Relaxed structures: F-43m ZnS(110) on Pnma CaTiO3(100)

2 cells of ZnS(110) on 1 of CaTiO3(100), with [001] along [001]; the film is strained by +0.3% and −0.1% in the plane and +0.1% along its normal. The learned potential PET-MAD placed the film on the substrate, for up to three pairs of terminations. DFT then relaxed up to 6 Å on each side of the interface, with the rest of the substrate held and the rest of the film rigid, and the same atoms of each slab alone.

The interface (14 Ca, 42 O, 20 S, 14 Ti and 20 Zn atoms), relaxed in r2SCAN+rVV10:
110
Lattice="5.3625 0 0 0 7.62 0 0 0 50.4" pbc="T T F"
O 3.659 0.098 6.642
O 3.659 3.716 6.638
O 0.365 1.906 7.294
Ca 2.693 5.717 7.397
O 5.293 5.716 7.519
Ti 5.133 0.077 7.591
Ti 5.133 3.736 7.589
Ca 2.589 1.908 7.714
O 1.648 4.031 8.66
O 1.648 7.401 8.66
O 4.328 0.264 9.212
O 4.329 3.547 9.213
Ca 0.031 5.715 10.046
O 2.291 1.906 10.188
Ti 2.605 3.816 10.25
Ti 2.604 7.617 10.25
O 3.076 5.715 10.346
Ca 5.276 1.905 10.573
O 1.119 4.124 11.416
O 1.119 7.306 11.417
O 3.803 0.304 11.861
O 3.803 3.506 11.861
Ca 2.637 5.715 12.779
O 0.408 1.905 12.904
Ti 0 0 13.003
Ti 0 3.81 13.003
O 4.954 5.715 13.103
Ca 2.725 1.905 13.228
O 1.559 4.114 14.146
O 1.559 7.316 14.146
O 4.24 0.304 14.583
O 4.24 3.506 14.583
Ca 0.044 5.715 15.501
O 2.273 1.905 15.626
Ti 2.681 0 15.725
Ti 2.681 3.81 15.725
O 3.089 5.715 15.825
Ca 5.319 1.905 15.95
O 1.122 4.114 16.868
O 1.122 7.316 16.868
O 3.803 0.304 17.305
O 3.803 3.506 17.305
Ca 2.637 5.715 18.223
O 0.408 1.905 18.348
Ti 0 0 18.448
Ti 0 3.81 18.448
O 4.954 5.715 18.547
Ca 2.725 1.905 18.672
O 1.545 4.073 19.567
O 1.545 7.357 19.568
O 4.23 0.257 20.061
O 4.23 3.553 20.061
Ca 0.018 5.715 20.869
O 2.382 1.906 21.045
Ca 0.118 1.905 21.12
Ti 2.715 3.815 21.228
Ti 2.715 7.611 21.228
O 3.017 5.715 21.265
O 0.951 4.021 22.1
O 0.95 7.409 22.1
O 3.447 0.218 22.986
O 3.447 3.592 22.986
O 0.138 1.905 23.46
Ti 5.312 3.841 23.597
O 4.916 5.715 23.575
Ti 5.312 7.59 23.597
Ca 2.578 5.715 24.035
Ca 2.364 1.905 24.301
O 1.192 3.921 24.944
O 1.192 7.511 24.944
S 4.192 1.907 26.471
S 4.08 5.717 26.517
Zn 0.131 3.876 26.652
Zn 0.131 7.558 26.652
Zn 2.887 1.907 28.394
S 1.524 0.01 28.468
S 1.523 3.805 28.468
Zn 2.854 5.717 28.453
S 4.184 1.908 30.338
Zn 0.163 0.01 30.355
Zn 0.162 3.806 30.355
S 4.198 5.718 30.354
S 1.511 0.003 32.247
Zn 2.852 1.908 32.247
S 1.511 3.813 32.247
Zn 2.852 5.718 32.247
Zn 0.17 0.003 34.147
S 4.192 1.908 34.147
Zn 0.17 3.813 34.147
S 4.192 5.718 34.147
S 1.511 0.003 36.047
Zn 2.852 1.908 36.047
S 1.511 3.813 36.047
Zn 2.852 5.718 36.047
Zn 0.17 0.003 37.947
S 4.192 1.908 37.947
Zn 0.17 3.813 37.947
S 4.192 5.718 37.947
Zn 2.84 1.915 39.82
Zn 2.84 5.725 39.82
S 1.495 0.01 39.866
S 1.495 3.82 39.866
S 4.196 1.92 41.725
S 4.196 5.73 41.725
Zn 0.175 0.015 41.825
Zn 0.175 3.825 41.825
Zn 2.472 1.922 43.202
Zn 2.472 5.732 43.202
S 1.423 0.016 43.763
S 1.423 3.826 43.763

The strained slab of F-43m ZnS(110) alone (20 S and 20 Zn atoms), relaxed in r2SCAN+rVV10:
40
Lattice="5.3625 0 0 0 7.62 0 0 0 30.72" pbc="T T F"
S 4.077 1.911 6.691
S 4.077 5.721 6.691
Zn 5.126 0.006 7.251
Zn 5.127 3.817 7.251
Zn 2.833 1.911 8.634
Zn 2.833 5.721 8.633
S 1.489 0.006 8.734
S 1.489 3.816 8.734
Zn 0.137 0.004 10.64
S 4.153 1.91 10.594
Zn 0.137 3.815 10.639
S 4.153 5.72 10.594
S 1.492 0.002 12.513
Zn 2.833 1.907 12.513
S 1.492 3.812 12.513
Zn 2.833 5.717 12.513
Zn 0.151 0.002 14.413
S 4.173 1.907 14.413
Zn 0.151 3.812 14.413
S 4.173 5.717 14.413
S 1.492 0.002 16.313
Zn 2.833 1.907 16.313
S 1.492 3.812 16.313
Zn 2.833 5.717 16.313
Zn 0.151 0.002 18.213
S 4.173 1.907 18.213
Zn 0.151 3.812 18.213
S 4.173 5.717 18.213
S 1.476 0.009 20.132
Zn 2.821 1.914 20.085
S 1.476 3.819 20.132
Zn 2.821 5.724 20.085
S 4.177 1.919 21.991
S 4.177 5.729 21.991
Zn 0.156 0.014 22.091
Zn 0.156 3.824 22.091
Zn 2.453 1.921 23.468
Zn 2.453 5.731 23.468
S 1.404 0.015 24.029
S 1.404 3.825 24.029
